Relaxed structures from a DFT study of interstitial Ti inside the layer in free-standing monolayer 2H-MoTe2

They can include metastable forms and reference structures, such as a clean host or a free molecule. Learned potentials proposed many of the starting structures, and made any amorphous part.

A slab (Mo36Te72Ti, charge +2), relaxed in r2SCAN+rVV10:
109
Lattice="21.2375 0 0 -10.6187 18.3922 0 0 0 20" pbc="T T F"
Te 8.649 17.217 8.028
Te -0.001 2.2 8.141
Te -1.765 5.236 8.122
Te 1.779 5.298 8.089
Te -5.175 17.294 8.089
Te 5.166 17.298 8.09
Te 7.082 2.033 8.203
Te 10.628 2.05 8.192
Te 14.177 2.023 8.204
Te 5.308 5.112 8.201
Te 8.852 5.103 8.211
Te 12.403 5.097 8.209
Te 15.949 5.08 8.209
Te -3.56 8.189 8.212
Te -0.008 8.234 8.208
Te 3.567 8.211 8.209
Te 7.096 8.17 8.195
Te 10.624 8.164 8.201
Te 14.151 8.155 8.193
Te -5.313 11.22 8.2
Te -1.771 11.246 8.185
Te 1.76 11.247 8.196
Te 5.305 11.229 8.19
Te 8.852 11.229 8.196
Te 12.384 11.233 8.213
Te -7.016 14.258 8.157
Te -3.519 14.273 8.214
Te -0.01 14.294 8.19
Te 3.501 14.274 8.203
Te 7.012 14.253 8.212
Te 10.618 14.33 8.232
Te -8.787 17.296 8.229
Te -1.746 17.368 8.205
Te 1.743 17.36 8.208
Te 3.483 2.024 8.295
Te 17.796 1.959 8.311
Mo 10.618 0.019 10
Ti 19.959 0.442 10
Mo 1.504 0.907 10
Mo 8.856 3.046 10
Mo 12.4 3.043 10
Mo 15.945 3.032 10
Mo 5.337 3.08 10
Mo -1.69 3.344 10
Mo 1.688 3.48 10
Mo -3.51 6.128 10
Mo 7.07 6.136 10
Mo 10.627 6.124 10
Mo 14.181 6.122 10
Mo -0.004 6.171 10
Mo 3.531 6.152 10
Mo -1.786 9.231 10
Mo 1.778 9.22 10
Mo 5.342 9.207 10
Mo 8.854 9.189 10
Mo 12.394 9.179 10
Mo 15.898 9.188 10
Mo -3.534 12.225 10
Mo 3.533 12.237 10
Mo 7.068 12.225 10
Mo -7.066 12.268 10
Mo -0.013 12.263 10
Mo 10.603 12.258 10
Mo -8.728 15.214 10
Mo -5.302 15.322 10
Mo -1.755 15.319 10
Mo 1.74 15.306 10
Mo 5.25 15.334 10
Mo 8.753 15.308 10
Mo -6.79 18.139 9.999
Mo 6.816 18.141 10
Mo -3.54 18.365 10
Mo 3.538 18.358 10
Te 3.483 2.025 11.704
Te 17.796 1.959 11.689
Te 7.082 2.033 11.796
Te 10.628 2.05 11.807
Te 14.177 2.023 11.796
Te 5.308 5.112 11.798
Te 8.852 5.103 11.788
Te 12.403 5.097 11.79
Te 15.949 5.08 11.791
Te -3.56 8.189 11.788
Te -0.008 8.234 11.792
Te 3.567 8.211 11.79
Te 7.096 8.17 11.805
Te 10.624 8.164 11.798
Te 14.151 8.155 11.807
Te -5.313 11.22 11.8
Te -1.771 11.246 11.814
Te 1.76 11.247 11.803
Te 5.305 11.229 11.809
Te 8.852 11.229 11.803
Te 12.384 11.233 11.787
Te -7.016 14.258 11.843
Te -3.519 14.273 11.785
Te -0.01 14.294 11.809
Te 3.501 14.273 11.796
Te 7.012 14.253 11.788
Te 10.618 14.329 11.767
Te -8.787 17.296 11.771
Te -1.746 17.368 11.794
Te 1.743 17.36 11.791
Te -0.001 2.2 11.859
Te -1.765 5.236 11.878
Te 1.779 5.298 11.91
Te -5.175 17.294 11.91
Te 5.166 17.298 11.91
Te 8.649 17.217 11.972

A slab (Mo36Te72Ti, charge +2, net moment 2 μB), relaxed in r2SCAN+rVV10:
109
Lattice="21.2375 0 0 -10.6187 18.3922 0 0 0 20" pbc="T T F"
Te 8.85 17.587 8.002
Te 12.547 11.149 8.08
Te 5.155 11.15 8.08
Te 0.024 2.095 8.205
Te 3.556 2.061 8.2
Te 7.086 2.053 8.197
Te 10.615 2.053 8.197
Te 14.145 2.062 8.201
Te 17.678 2.095 8.205
Te -1.768 5.123 8.202
Te 1.767 5.12 8.189
Te 5.313 5.107 8.193
Te 8.851 5.118 8.215
Te 12.389 5.108 8.193
Te 15.934 5.12 8.189
Te 3.513 8.142 8.21
Te 14.189 8.142 8.21
Te -3.527 8.174 8.196
Te -0.008 8.174 8.196
Te 7.062 8.175 8.202
Te 10.64 8.174 8.201
Te -5.258 11.237 8.208
Te -1.768 11.236 8.19
Te 1.723 11.238 8.208
Te -7.032 14.296 8.199
Te -3.521 14.316 8.195
Te -0.015 14.316 8.195
Te 3.495 14.297 8.198
Te 6.986 14.303 8.217
Te 10.715 14.3 8.216
Te -8.842 17.407 8.206
Te -5.297 17.382 8.208
Te -1.768 17.384 8.2
Te 1.761 17.382 8.208
Te 5.305 17.408 8.206
Te 8.852 11.244 8.264
Mo -0.002 0.048 10
Mo 3.545 0.021 10
Mo 7.089 0.016 10
Mo 10.613 0.016 10
Mo 14.156 0.021 10
Mo 17.702 0.05 10
Mo -1.768 3.083 10
Mo 1.796 3.102 10
Mo 5.322 3.078 10
Mo 8.851 3.065 10
Mo 12.378 3.079 10
Mo 15.906 3.102 10
Mo -3.541 6.14 10
Mo 0.005 6.14 10
Mo 3.537 6.102 10
Mo 7.06 6.143 10
Mo 10.641 6.142 10
Mo 14.165 6.102 10
Mo 8.851 9.144 10
Mo -5.285 9.19 10
Mo -1.768 9.198 10
Mo 1.75 9.191 10
Mo 5.275 9.204 10
Mo 12.426 9.203 10
Mo 6.699 12.087 10
Mo 11.003 12.088 10
Mo -7.055 12.232 10
Mo 3.52 12.234 10
Mo -3.502 12.276 10
Mo -0.033 12.276 10
Mo 8.85 13.43 10
Mo -5.284 15.325 10
Mo -1.768 15.34 10
Mo 1.749 15.324 10
Mo -8.752 15.375 10
Mo 5.212 15.376 10
Ti 8.85 15.931 10
Te 8.851 11.244 11.736
Te 0.024 2.094 11.795
Te 3.556 2.061 11.8
Te 7.086 2.053 11.803
Te 10.615 2.053 11.803
Te 14.145 2.061 11.8
Te 17.678 2.095 11.796
Te -1.768 5.123 11.798
Te 1.767 5.12 11.811
Te 5.313 5.108 11.807
Te 8.851 5.118 11.785
Te 12.389 5.108 11.808
Te 15.934 5.12 11.811
Te 3.513 8.143 11.79
Te 14.188 8.142 11.79
Te -3.527 8.174 11.804
Te -0.008 8.174 11.804
Te 7.062 8.175 11.798
Te 10.64 8.174 11.799
Te -5.258 11.238 11.792
Te -1.768 11.236 11.81
Te 1.723 11.238 11.792
Te -7.032 14.296 11.801
Te -3.521 14.316 11.805
Te -0.015 14.317 11.805
Te 3.495 14.297 11.802
Te 6.986 14.303 11.783
Te 10.715 14.3 11.784
Te -8.842 17.407 11.794
Te -5.297 17.382 11.792
Te -1.768 17.384 11.801
Te 1.761 17.382 11.792
Te 5.305 17.408 11.794
Te 12.546 11.149 11.92
Te 5.155 11.15 11.92
Te 8.85 17.587 11.998

A slab (Mo36Te72Ti, charge +2), relaxed in r2SCAN+rVV10:
109
Lattice="21.2375 0 0 -10.6187 18.3922 0 0 0 20" pbc="T T F"
Te 8.815 17.621 8.021
Te 0.008 2.202 8.094
Te 12.548 11.134 8.089
Te 5.177 11.163 8.09
Te -6.972 14.236 8.122
Te 10.757 14.227 8.14
Te 3.51 2.035 8.204
Te 7.059 2.037 8.211
Te 10.604 2.044 8.199
Te 14.145 2.048 8.195
Te 17.686 2.122 8.222
Te 1.77 5.137 8.211
Te 5.306 5.097 8.192
Te 8.84 5.109 8.212
Te 12.376 5.095 8.198
Te 15.921 5.118 8.187
Te -1.779 5.16 8.201
Te 14.176 8.13 8.208
Te -3.529 8.178 8.2
Te -0.005 8.19 8.189
Te 3.523 8.155 8.205
Te 7.067 8.176 8.206
Te 10.621 8.173 8.2
Te -5.254 11.216 8.208
Te -1.765 11.237 8.185
Te 1.73 11.239 8.217
Te -3.518 14.314 8.213
Te -0.017 14.318 8.198
Te 3.47 14.276 8.161
Te 6.99 14.292 8.233
Te -5.349 17.366 8.21
Te -1.785 17.386 8.193
Te 1.764 17.377 8.217
Te 5.323 17.361 8.227
Te 8.861 11.295 8.295
Te -8.975 17.324 8.308
Mo 3.495 -0.002 10
Mo 10.597 0.007 10
Mo 14.166 0.018 10
Mo 17.726 0.073 10
Mo -0.09 0.343 10
Mo -1.729 3.12 10
Mo 1.739 3.081 10
Mo 5.28 3.065 10
Mo 8.838 3.06 10
Mo 12.376 3.06 10
Mo 15.896 3.099 10
Mo 3.555 6.123 10
Mo 7.056 6.131 10
Mo 10.626 6.137 10
Mo 14.154 6.097 10
Mo 17.679 6.144 10
Mo -0.009 6.17 10
Mo -5.296 9.176 10
Mo -1.761 9.208 10
Mo 1.754 9.186 10
Mo 5.283 9.211 10
Mo 8.85 9.163 10
Mo 12.411 9.189 10
Mo 6.718 12.137 10
Mo 11.022 12.119 10
Mo -7.043 12.244 10
Mo -3.503 12.256 10
Mo -0.038 12.277 10
Mo 3.533 12.258 10
Mo 8.888 13.565 10
Mo -8.647 15.118 10
Mo -5.329 15.301 10
Mo 1.763 15.309 10
Mo 5.156 15.291 10
Mo -1.761 15.356 10
Ti 9.843 16.203 10
Mo -3.562 18.375 10
Te 8.861 11.295 11.705
Te -8.975 17.324 11.692
Te 3.51 2.035 11.796
Te 7.059 2.037 11.79
Te 10.604 2.044 11.801
Te 14.145 2.048 11.805
Te 17.686 2.122 11.778
Te 1.77 5.137 11.789
Te 5.306 5.097 11.808
Te 8.84 5.109 11.789
Te 12.376 5.095 11.803
Te 15.921 5.118 11.813
Te -1.779 5.16 11.8
Te 14.176 8.13 11.792
Te -3.529 8.178 11.801
Te -0.005 8.19 11.811
Te 3.523 8.155 11.795
Te 7.067 8.176 11.795
Te 10.622 8.173 11.8
Te -5.254 11.216 11.793
Te -1.765 11.237 11.816
Te 1.73 11.239 11.784
Te -3.518 14.314 11.787
Te -0.017 14.318 11.803
Te 3.47 14.276 11.84
Te 6.989 14.291 11.767
Te -5.349 17.366 11.79
Te -1.785 17.386 11.807
Te 1.764 17.377 11.784
Te 5.323 17.362 11.773
Te 0.008 2.202 11.906
Te 12.549 11.134 11.911
Te 5.177 11.163 11.91
Te -6.972 14.236 11.878
Te 10.757 14.227 11.86
Te 8.815 17.621 11.979

A slab (Mo36Te72Ti, charge +2, net moment 4 μB), relaxed in r2SCAN+rVV10:
109
Lattice="21.2375 0 0 -10.6187 18.3922 0 0 0 20" pbc="T T F"
Te -1.77 5.268 8.109
Te 1.79 5.314 8.103
Te -5.154 17.283 8.084
Te 5.15 17.291 8.081
Te 8.684 17.257 8.132
Te 7.078 2.03 8.204
Te 10.62 2.049 8.191
Te 14.162 2.026 8.205
Te 0.022 2.279 8.152
Te 5.307 5.105 8.202
Te 8.849 5.101 8.209
Te 12.395 5.101 8.211
Te 15.938 5.095 8.206
Te -3.564 8.197 8.211
Te -0.003 8.245 8.204
Te 3.569 8.219 8.205
Te 7.095 8.166 8.197
Te 10.622 8.165 8.201
Te 14.148 8.161 8.19
Te -5.308 11.218 8.195
Te -1.767 11.245 8.188
Te 1.763 11.25 8.192
Te 5.307 11.226 8.19
Te 8.85 11.227 8.2
Te 12.389 11.23 8.209
Te 7.003 14.248 8.184
Te -7.006 14.253 8.167
Te -3.507 14.265 8.209
Te -0.004 14.291 8.189
Te 3.502 14.272 8.208
Te 10.611 14.319 8.232
Te -8.748 17.274 8.206
Te -1.742 17.362 8.204
Te 1.737 17.361 8.206
Te 3.48 1.995 8.296
Te 17.766 1.981 8.306
Mo 10.616 0.018 10
Ti 19.953 0.658 10
Mo 1.5 0.845 10
Mo 8.852 3.047 10
Mo 12.389 3.044 10
Mo 5.328 3.067 10
Mo 15.921 3.054 10
Mo -1.734 3.404 10
Mo 1.732 3.469 10
Mo -3.519 6.138 10
Mo 7.069 6.128 10
Mo 10.62 6.126 10
Mo 14.176 6.131 10
Mo 0.005 6.192 10
Mo 3.544 6.168 10
Mo -1.783 9.228 10
Mo 1.782 9.228 10
Mo 5.341 9.206 10
Mo 8.854 9.186 10
Mo 12.394 9.18 10
Mo 15.895 9.191 10
Mo -3.532 12.225 10
Mo 3.535 12.232 10
Mo 7.061 12.238 10
Mo 10.612 12.249 10
Mo -7.058 12.251 10
Mo -0.006 12.261 10
Mo -8.73 15.211 10
Mo 8.728 15.25 10
Mo -5.272 15.319 10
Mo -1.749 15.312 10
Mo 1.741 15.311 10
Mo 5.263 15.333 10
Mo -6.769 18.108 10
Mo 6.756 18.143 10
Mo -3.533 18.361 10
Mo 3.534 18.352 10
Te 3.48 1.994 11.704
Te 17.766 1.981 11.694
Te 7.078 2.03 11.796
Te 10.62 2.049 11.809
Te 14.162 2.026 11.795
Te 0.022 2.278 11.847
Te 5.307 5.105 11.798
Te 8.849 5.101 11.791
Te 12.395 5.101 11.789
Te 15.938 5.095 11.794
Te -3.564 8.197 11.788
Te -0.003 8.245 11.795
Te 3.569 8.219 11.795
Te 7.095 8.166 11.803
Te 10.622 8.165 11.799
Te 14.148 8.161 11.81
Te -5.308 11.218 11.805
Te -1.767 11.245 11.812
Te 1.763 11.25 11.807
Te 5.307 11.226 11.81
Te 8.85 11.227 11.8
Te 12.389 11.23 11.791
Te 7.003 14.248 11.816
Te -7.006 14.253 11.833
Te -3.507 14.265 11.791
Te -0.004 14.291 11.811
Te 3.502 14.272 11.792
Te 10.611 14.319 11.768
Te -8.748 17.274 11.794
Te -1.742 17.362 11.795
Te 1.737 17.361 11.794
Te -1.77 5.268 11.891
Te 1.79 5.314 11.897
Te -5.154 17.284 11.916
Te 5.15 17.291 11.919
Te 8.684 17.257 11.867

A slab (Mo36Te72Ti), relaxed in r2SCAN+rVV10:
109
Lattice="21.2375 0 0 -10.6187 18.3922 0 0 0 20" pbc="T T F"
Te 8.849 17.574 8.035
Te 5.14 11.149 8.082
Te 12.558 11.149 8.082
Te 0.018 2.097 8.209
Te 3.553 2.067 8.204
Te 7.085 2.052 8.202
Te 10.614 2.051 8.201
Te 14.146 2.067 8.204
Te 17.68 2.096 8.209
Te -1.77 5.127 8.201
Te 1.764 5.123 8.193
Te 5.309 5.11 8.2
Te 8.849 5.119 8.216
Te 12.39 5.11 8.2
Te 15.934 5.123 8.192
Te 3.505 8.147 8.212
Te 14.193 8.147 8.212
Te -3.526 8.172 8.198
Te -0.013 8.172 8.198
Te 7.06 8.178 8.209
Te 10.638 8.177 8.208
Te -5.25 11.233 8.203
Te -1.77 11.237 8.197
Te 1.712 11.233 8.204
Te 8.849 11.241 8.246
Te -7.036 14.294 8.216
Te -3.519 14.312 8.194
Te -0.02 14.312 8.194
Te 3.497 14.295 8.215
Te 6.985 14.313 8.241
Te 10.713 14.314 8.241
Te -8.842 17.422 8.201
Te -5.303 17.378 8.215
Te -1.769 17.382 8.206
Te 1.764 17.378 8.215
Te 5.303 17.421 8.201
Mo 3.542 0.03 10
Mo 7.085 0.015 10
Mo 10.614 0.015 10
Mo 14.158 0.03 10
Mo 0.012 0.061 10
Mo 17.686 0.06 10
Mo -1.769 3.099 10
Mo 1.79 3.107 10
Mo 5.323 3.078 10
Mo 8.85 3.069 10
Mo 12.375 3.077 10
Mo 15.908 3.107 10
Mo -3.54 6.14 10
Mo 0 6.141 10
Mo 3.529 6.111 10
Mo 7.062 6.141 10
Mo 10.637 6.142 10
Mo 14.17 6.111 10
Mo -5.276 9.192 10
Mo -1.769 9.196 10
Mo 1.737 9.191 10
Mo 5.266 9.2 10
Mo 8.85 9.152 10
Mo 12.431 9.2 10
Mo 6.686 12.075 10
Mo 11.014 12.077 10
Mo -7.036 12.205 10
Mo 3.498 12.206 10
Mo -3.508 12.274 10.001
Mo -0.032 12.274 10
Mo 8.85 13.372 10
Mo -5.27 15.317 10
Mo -1.769 15.333 10
Mo 1.731 15.316 10
Mo -8.751 15.407 10
Mo 5.212 15.407 10
Ti 8.85 15.846 10
Te 0.018 2.097 11.791
Te 3.553 2.067 11.797
Te 7.085 2.052 11.799
Te 10.614 2.051 11.799
Te 14.146 2.067 11.797
Te 17.68 2.096 11.791
Te -1.77 5.127 11.799
Te 1.764 5.122 11.808
Te 5.309 5.11 11.801
Te 8.849 5.119 11.785
Te 12.39 5.11 11.8
Te 15.934 5.123 11.808
Te 3.505 8.147 11.789
Te 14.193 8.147 11.789
Te -3.526 8.172 11.803
Te -0.013 8.172 11.803
Te 7.06 8.178 11.792
Te 10.638 8.177 11.793
Te -5.25 11.233 11.798
Te -1.77 11.237 11.804
Te 1.712 11.233 11.797
Te 8.849 11.241 11.755
Te -7.036 14.294 11.785
Te -3.519 14.312 11.807
Te -0.02 14.312 11.807
Te 3.497 14.295 11.785
Te 6.985 14.313 11.759
Te 10.713 14.314 11.76
Te -8.842 17.422 11.799
Te -5.303 17.378 11.786
Te -1.769 17.382 11.794
Te 1.765 17.378 11.785
Te 5.303 17.421 11.8
Te 5.14 11.149 11.919
Te 12.558 11.149 11.919
Te 8.849 17.574 11.965

A slab (Mo36Te72Ti), relaxed in r2SCAN+rVV10:
109
Lattice="21.2375 0 0 -10.6187 18.3922 0 0 0 20" pbc="T T F"
Te -1.764 5.286 8.077
Te -8.692 17.287 8.078
Te 5.166 17.288 8.078
Te 3.575 2.033 8.208
Te 7.099 2.049 8.196
Te 10.612 2.049 8.196
Te 14.136 2.033 8.208
Te 0.057 2.076 8.244
Te 17.654 2.077 8.245
Te 1.778 5.145 8.208
Te 5.317 5.113 8.211
Te 8.855 5.116 8.201
Te 12.394 5.113 8.212
Te 15.932 5.145 8.207
Te -3.547 8.222 8.207
Te 0.02 8.222 8.206
Te 3.554 8.189 8.196
Te 7.088 8.176 8.2
Te 10.622 8.176 8.2
Te 14.156 8.189 8.196
Te -5.296 11.247 8.191
Te 1.769 11.248 8.192
Te 5.31 11.231 8.196
Te 8.855 11.243 8.212
Te 12.4 11.231 8.197
Te -1.764 11.257 8.195
Te -7.042 14.275 8.207
Te -3.522 14.302 8.195
Te -0.005 14.302 8.195
Te 3.515 14.275 8.207
Te 7.058 14.291 8.209
Te 10.652 14.291 8.208
Te 8.856 17.316 8.245
Te -5.258 17.364 8.206
Te -1.763 17.366 8.192
Te 1.732 17.364 8.208
Mo 7.115 0.007 9.997
Mo 10.595 0.008 9.997
Ti 19.475 1.026 10.003
Mo 1.849 3.111 10
Mo 5.337 3.056 9.998
Mo 8.856 3.073 9.997
Mo 12.374 3.055 9.998
Mo 15.861 3.112 10
Mo -1.762 3.486 10.001
Mo 7.09 6.137 9.997
Mo 10.62 6.138 9.997
Mo -3.511 6.18 9.999
Mo -0.016 6.181 9.998
Mo 3.545 6.159 9.997
Mo 14.167 6.159 9.998
Mo -5.321 9.225 9.997
Mo -1.763 9.23 9.997
Mo 1.794 9.223 9.997
Mo 5.32 9.198 9.997
Mo 8.856 9.194 9.997
Mo 12.39 9.197 9.997
Mo -7.061 12.237 9.997
Mo 3.534 12.237 9.997
Mo -3.531 12.267 9.996
Mo 0.003 12.268 9.996
Mo 7.062 12.254 9.998
Mo 10.647 12.255 9.998
Mo 8.856 15.246 10.001
Mo -8.793 15.327 9.999
Mo -5.276 15.316 9.997
Mo -1.763 15.326 9.996
Mo 1.749 15.315 9.998
Mo 5.265 15.327 10
Mo -10.25 18.189 10.002
Mo 6.726 18.188 10.002
Mo -7.044 18.353 9.999
Mo 3.518 18.354 10
Te 3.577 2.033 11.79
Te 7.099 2.049 11.798
Te 10.611 2.049 11.799
Te 14.134 2.033 11.79
Te 0.058 2.077 11.759
Te 17.653 2.078 11.758
Te 1.779 5.147 11.789
Te 5.317 5.114 11.784
Te 8.855 5.116 11.793
Te 12.393 5.114 11.783
Te 15.932 5.147 11.79
Te -3.547 8.224 11.788
Te 0.02 8.224 11.789
Te 3.554 8.189 11.798
Te 7.088 8.176 11.793
Te 10.622 8.176 11.794
Te 14.156 8.19 11.798
Te -5.296 11.248 11.802
Te 1.768 11.247 11.801
Te 5.31 11.23 11.799
Te 8.855 11.241 11.784
Te 12.401 11.23 11.798
Te -1.764 11.257 11.797
Te -7.04 14.274 11.788
Te -3.521 14.302 11.798
Te -0.006 14.302 11.799
Te 3.513 14.274 11.789
Te 7.057 14.289 11.79
Te 10.653 14.289 11.791
Te 8.856 17.315 11.759
Te -5.256 17.363 11.789
Te -1.764 17.366 11.801
Te 1.73 17.363 11.789
Te -1.763 5.289 11.922
Te -8.69 17.286 11.922
Te 5.164 17.286 11.923

A slab (Mo36Te72Ti), relaxed in r2SCAN+rVV10:
109
Lattice="21.2375 0 0 -10.6187 18.3922 0 0 0 20" pbc="T T F"
Te -1.77 5.25 8.127
Te 1.783 5.293 8.11
Te -5.137 17.278 8.098
Te 5.141 17.282 8.103
Te 8.672 17.253 8.085
Te 7.082 2.027 8.209
Te 10.625 2.041 8.199
Te 14.165 2.021 8.209
Te 0.004 2.224 8.157
Te 5.307 5.102 8.208
Te 8.853 5.102 8.215
Te 12.4 5.1 8.214
Te 15.945 5.092 8.208
Te -3.561 8.199 8.209
Te -0.006 8.234 8.204
Te 3.564 8.21 8.211
Te 7.094 8.172 8.206
Te 10.625 8.17 8.201
Te 14.152 8.167 8.203
Te -5.306 11.227 8.193
Te -1.767 11.237 8.193
Te 1.761 11.238 8.197
Te 5.303 11.231 8.19
Te 8.852 11.24 8.207
Te 12.385 11.247 8.219
Te -7.015 14.28 8.21
Te -3.492 14.252 8.197
Te -0.004 14.279 8.191
Te 3.487 14.256 8.193
Te 7.015 14.273 8.231
Te 10.607 14.33 8.198
Te -8.73 17.291 8.204
Te -1.736 17.348 8.209
Te 1.733 17.344 8.205
Te 3.485 1.993 8.299
Te 17.764 1.962 8.323
Mo 10.618 0.002 10.001
Ti 19.851 0.634 10
Mo 1.504 0.868 10.002
Mo 8.854 3.045 10.001
Mo 12.39 3.047 10
Mo 5.33 3.066 10.002
Mo 15.923 3.053 10
Mo -1.721 3.364 10.001
Mo 1.718 3.447 10.002
Mo 7.071 6.129 10.001
Mo 10.626 6.131 10.001
Mo 14.177 6.127 10
Mo -3.526 6.157 10
Mo 0.004 6.198 10.001
Mo 3.542 6.16 10.001
Mo -1.781 9.222 10.001
Mo 1.774 9.217 10.001
Mo 5.332 9.211 10.001
Mo 8.862 9.19 10
Mo 12.386 9.187 10
Mo 15.909 9.206 10
Mo -7.048 12.246 10
Mo -3.53 12.226 10.001
Mo 3.527 12.231 10
Mo 7.054 12.222 10
Mo -0.006 12.252 10
Mo 10.606 12.288 10
Mo 12.426 15.236 10.001
Mo -5.211 15.316 10.001
Mo -1.748 15.292 10.001
Mo 1.739 15.29 10
Mo 5.199 15.312 10
Mo 8.806 15.285 10
Mo -6.77 18.117 10.002
Mo 6.8 18.113 10
Mo 3.498 18.348 10
Mo -3.514 18.358 10.001
Te 3.485 1.991 11.704
Te 17.763 1.962 11.677
Te 7.083 2.027 11.794
Te 10.625 2.041 11.802
Te 14.166 2.021 11.791
Te 0.003 2.223 11.845
Te 5.307 5.103 11.795
Te 8.854 5.102 11.786
Te 12.401 5.1 11.787
Te 15.945 5.092 11.792
Te -3.561 8.199 11.792
Te -0.006 8.235 11.798
Te 3.565 8.21 11.791
Te 7.095 8.173 11.795
Te 10.625 8.17 11.8
Te 14.152 8.167 11.797
Te -5.306 11.227 11.808
Te -1.767 11.237 11.809
Te 1.761 11.238 11.804
Te 5.303 11.231 11.811
Te 8.852 11.24 11.793
Te 12.385 11.247 11.782
Te -7.015 14.279 11.791
Te -3.492 14.252 11.804
Te -0.003 14.279 11.81
Te 3.487 14.256 11.807
Te 7.015 14.273 11.769
Te 10.607 14.33 11.803
Te -8.73 17.29 11.799
Te -1.735 17.348 11.793
Te 1.733 17.344 11.796
Te -1.77 5.249 11.875
Te 1.782 5.293 11.893
Te -5.137 17.278 11.904
Te 5.141 17.282 11.897
Te 8.672 17.253 11.915

A slab (Mo36Te72Ti, net moment 2 μB), relaxed in r2SCAN+rVV10:
109
Lattice="21.2375 0 0 -10.6187 18.3922 0 0 0 20" pbc="T T F"
Te 1.764 5.281 8.098
Te -6.938 14.229 8.127
Te 6.927 14.219 8.101
Te -5.117 17.279 8.109
Te 8.663 17.305 8.123
Te 7.072 2.041 8.208
Te 17.691 2.031 8.223
Te 10.617 2.06 8.201
Te 14.145 2.05 8.207
Te -0.048 2.157 8.232
Te 5.292 5.114 8.208
Te 8.84 5.118 8.214
Te 12.38 5.122 8.204
Te 15.921 5.119 8.213
Te -1.777 5.195 8.176
Te -3.552 8.188 8.195
Te -0.018 8.225 8.204
Te 3.541 8.203 8.207
Te 7.079 8.18 8.198
Te 10.613 8.196 8.212
Te 14.144 8.181 8.201
Te -5.29 11.209 8.206
Te -1.759 11.236 8.19
Te 1.756 11.241 8.192
Te 5.278 11.219 8.203
Te 8.835 11.264 8.211
Te 12.386 11.268 8.209
Te -3.471 14.26 8.201
Te 0.007 14.29 8.193
Te 3.484 14.285 8.201
Te -8.647 17.273 8.154
Te 5.225 17.332 8.194
Te -1.714 17.367 8.208
Te 1.758 17.369 8.193
Te 3.467 2.008 8.294
Te 10.588 14.407 8.313
Mo 10.644 0.017 10
Mo 1.509 0.855 10
Mo 5.314 3.077 10
Mo 8.841 3.061 10
Mo 12.377 3.08 10
Mo 15.912 3.07 10
Mo -1.841 3.216 10
Mo 1.689 3.452 10
Mo 7.059 6.144 10
Mo 10.614 6.144 10
Mo 14.146 6.145 10
Mo -3.539 6.165 10
Mo 0.013 6.189 10
Mo 3.516 6.159 10
Mo -1.791 9.219 10
Mo 1.761 9.22 10
Mo 5.312 9.191 10
Mo 8.831 9.21 10
Mo 12.391 9.219 10
Mo 15.924 9.179 10
Mo -3.51 12.231 10
Mo 3.506 12.246 10
Mo -7.038 12.255 10
Mo -0.001 12.255 10
Mo 7.023 12.258 10
Mo 10.609 12.272 10
Mo -8.555 15.206 10
Mo 8.482 15.212 10
Mo -5.218 15.288 10
Mo -1.732 15.311 10
Mo 1.74 15.327 10
Mo 5.253 15.275 10
Ti 10.526 16.83 9.999
Mo -6.747 18.152 10
Mo -3.494 18.372 10
Mo 3.5 18.387 10
Mo 6.948 18.351 10
Te 3.467 2.007 11.705
Te 10.588 14.407 11.686
Te 7.072 2.041 11.792
Te 17.691 2.031 11.776
Te 10.617 2.06 11.799
Te 14.145 2.05 11.793
Te -0.048 2.156 11.767
Te 5.292 5.113 11.792
Te 8.84 5.118 11.786
Te 12.38 5.122 11.796
Te 15.921 5.119 11.787
Te -1.777 5.194 11.824
Te -3.552 8.188 11.805
Te -0.018 8.225 11.796
Te 3.541 8.203 11.793
Te 7.079 8.18 11.802
Te 10.613 8.196 11.787
Te 14.144 8.182 11.799
Te -5.29 11.209 11.794
Te -1.759 11.236 11.81
Te 1.756 11.241 11.808
Te 5.278 11.219 11.797
Te 8.836 11.264 11.789
Te 12.386 11.268 11.791
Te -3.471 14.26 11.799
Te 0.007 14.29 11.807
Te 3.484 14.285 11.798
Te -8.647 17.273 11.846
Te 5.225 17.332 11.805
Te -1.714 17.367 11.792
Te 1.758 17.369 11.807
Te 1.764 5.28 11.902
Te -6.938 14.229 11.873
Te 6.928 14.22 11.899
Te -5.117 17.279 11.891
Te 8.663 17.306 11.876
